Relaxed structures from a DFT study of V on Al's site in Al (Fm-3m)

They can include metastable forms and reference structures, such as a clean host or a free molecule. Learned potentials proposed many of the starting structures, and made any amorphous part.

A periodic cell (Al215V, net moment 1.9 μB), relaxed in r2SCAN:
216
Lattice="0 11.9864 11.9864 11.9864 0 11.9864 11.9864 11.9864 0" pbc="T T T"
V 0 0 0
Al 1.966 1.966 0
Al 3.992 3.992 0
Al 5.993 5.993 0
Al 7.995 7.995 0
Al 10.021 10.021 0
Al 1.966 0 1.966
Al 0 1.966 1.966
Al 5.991 3.996 1.999
Al 3.996 5.991 1.999
Al 7.991 5.995 1.999
Al 5.995 7.991 1.999
Al 11.986 10.021 1.966
Al 10.021 11.986 1.966
Al 3.992 0 3.992
Al 5.991 1.999 3.996
Al 0 3.992 3.992
Al 3.987 3.987 3.987
Al 7.989 3.997 3.997
Al 1.999 5.991 3.996
Al 5.993 5.993 3.995
Al 9.987 5.995 3.996
Al 3.997 7.989 3.997
Al 8 8 3.987
Al 11.986 7.995 3.992
Al 5.995 9.987 3.996
Al 10.002 10.002 3.985
Al 13.971 10.002 3.985
Al 7.995 11.986 3.992
Al 11.986 11.986 4.021
Al 10.002 13.971 3.985
Al 13.971 13.971 3.985
Al 5.993 0 5.993
Al 3.996 1.999 5.991
Al 7.991 1.999 5.995
Al 1.999 3.996 5.991
Al 5.993 3.995 5.993
Al 9.987 3.996 5.995
Al 0 5.993 5.993
Al 3.995 5.993 5.993
Al 7.991 5.993 5.993
Al 11.986 5.993 5.993
Al 1.999 7.991 5.995
Al 5.993 7.991 5.993
Al 9.987 7.991 5.991
Al 3.996 9.987 5.995
Al 7.991 9.987 5.991
Al 11.986 9.988 6.003
Al 5.993 11.986 5.993
Al 9.988 11.986 6.003
Al 13.985 11.986 6.003
Al 11.986 13.985 6.003
Al 7.995 0 7.995
Al 5.995 1.999 7.991
Al 3.997 3.997 7.989
Al 8 3.987 8
Al 11.986 3.992 7.995
Al 1.999 5.995 7.991
Al 5.993 5.993 7.991
Al 9.987 5.991 7.991
Al 0 7.995 7.995
Al 3.987 8 8
Al 7.989 7.989 7.989
Al 11.986 7.989 7.989
Al 5.991 9.987 7.991
Al 9.987 9.987 7.99
Al 13.986 9.987 7.99
Al 3.992 11.986 7.995
Al 7.989 11.986 7.989
Al 11.986 11.986 7.998
Al 15.984 11.986 7.989
Al 9.987 13.986 7.99
Al 13.986 13.986 7.99
Al 11.986 15.984 7.989
Al 10.021 0 10.021
Al 11.986 1.966 10.021
Al 5.995 3.996 9.987
Al 10.002 3.985 10.002
Al 13.971 3.985 10.002
Al 3.996 5.995 9.987
Al 7.991 5.991 9.987
Al 11.986 6.003 9.988
Al 5.991 7.991 9.987
Al 9.987 7.99 9.987
Al 13.986 7.99 9.987
Al 0 10.021 10.021
Al 3.985 10.002 10.002
Al 7.99 9.987 9.987
Al 11.986 9.989 9.989
Al 15.982 9.987 9.987
Al 19.988 10.002 10.002
Al 1.966 11.986 10.021
Al 6.003 11.986 9.988
Al 9.989 11.986 9.989
Al 13.984 11.986 9.989
Al 17.97 11.986 9.988
Al 3.985 13.971 10.002
Al 7.99 13.986 9.987
Al 11.986 13.984 9.989
Al 15.982 13.986 9.987
Al 19.988 13.971 10.002
Al 9.987 15.982 9.987
Al 13.986 15.982 9.987
Al 11.986 17.97 9.988
Al 10.002 19.988 10.002
Al 13.971 19.988 10.002
Al 10.021 1.966 11.986
Al 7.995 3.992 11.986
Al 11.986 4.021 11.986
Al 5.993 5.993 11.986
Al 9.988 6.003 11.986
Al 13.985 6.003 11.986
Al 3.992 7.995 11.986
Al 7.989 7.989 11.986
Al 11.986 7.998 11.986
Al 15.984 7.989 11.986
Al 1.966 10.021 11.986
Al 6.003 9.988 11.986
Al 9.989 9.989 11.986
Al 13.984 9.989 11.986
Al 17.97 9.988 11.986
Al 4.021 11.986 11.986
Al 7.998 11.986 11.986
Al 11.986 11.986 11.986
Al 15.975 11.986 11.986
Al 19.952 11.986 11.986
Al 6.003 13.985 11.986
Al 9.989 13.984 11.986
Al 13.984 13.984 11.986
Al 17.97 13.985 11.986
Al 7.989 15.984 11.986
Al 11.986 15.975 11.986
Al 15.984 15.984 11.986
Al 9.988 17.97 11.986
Al 13.985 17.97 11.986
Al 11.986 19.952 11.986
Al 10.002 3.985 13.971
Al 13.971 3.985 13.971
Al 11.986 6.003 13.985
Al 9.987 7.99 13.986
Al 13.986 7.99 13.986
Al 3.985 10.002 13.971
Al 7.99 9.987 13.986
Al 11.986 9.989 13.984
Al 15.982 9.987 13.986
Al 19.988 10.002 13.971
Al 6.003 11.986 13.985
Al 9.989 11.986 13.984
Al 13.984 11.986 13.984
Al 17.97 11.986 13.985
Al 3.985 13.971 13.971
Al 7.99 13.986 13.986
Al 11.986 13.984 13.984
Al 15.982 13.986 13.986
Al 19.988 13.971 13.971
Al 9.987 15.982 13.986
Al 13.986 15.982 13.986
Al 17.982 15.982 13.985
Al 11.986 17.97 13.985
Al 15.982 17.982 13.985
Al 19.977 17.978 13.985
Al 10.002 19.988 13.971
Al 13.971 19.988 13.971
Al 17.978 19.977 13.985
Al 11.986 7.989 15.984
Al 9.987 9.987 15.982
Al 13.986 9.987 15.982
Al 7.989 11.986 15.984
Al 11.986 11.986 15.975
Al 15.984 11.986 15.984
Al 9.987 13.986 15.982
Al 13.986 13.986 15.982
Al 17.982 13.985 15.982
Al 11.986 15.984 15.984
Al 15.984 15.984 15.984
Al 19.986 15.973 15.973
Al 13.985 17.982 15.982
Al 17.98 17.98 15.982
Al 21.974 17.978 15.982
Al 15.973 19.986 15.973
Al 19.976 19.976 15.984
Al 17.978 21.974 15.982
Al 11.986 9.988 17.97
Al 9.988 11.986 17.97
Al 13.985 11.986 17.97
Al 11.986 13.985 17.97
Al 15.982 13.985 17.982
Al 19.977 13.985 17.978
Al 13.985 15.982 17.982
Al 17.98 15.982 17.98
Al 21.974 15.982 17.978
Al 15.982 17.98 17.98
Al 19.977 17.98 17.98
Al 13.985 19.977 17.978
Al 17.98 19.977 17.98
Al 21.974 19.977 17.982
Al 15.982 21.974 17.978
Al 19.977 21.974 17.982
Al 10.002 10.002 19.988
Al 13.971 10.002 19.988
Al 11.986 11.986 19.952
Al 10.002 13.971 19.988
Al 13.971 13.971 19.988
Al 17.978 13.985 19.977
Al 15.973 15.973 19.986
Al 19.976 15.984 19.976
Al 13.985 17.978 19.977
Al 17.98 17.98 19.977
Al 21.974 17.982 19.977
Al 15.984 19.976 19.976
Al 19.986 19.986 19.986
Al 17.982 21.974 19.977
Al 17.978 15.982 21.974
Al 15.982 17.978 21.974
Al 19.977 17.982 21.974
Al 17.982 19.977 21.974
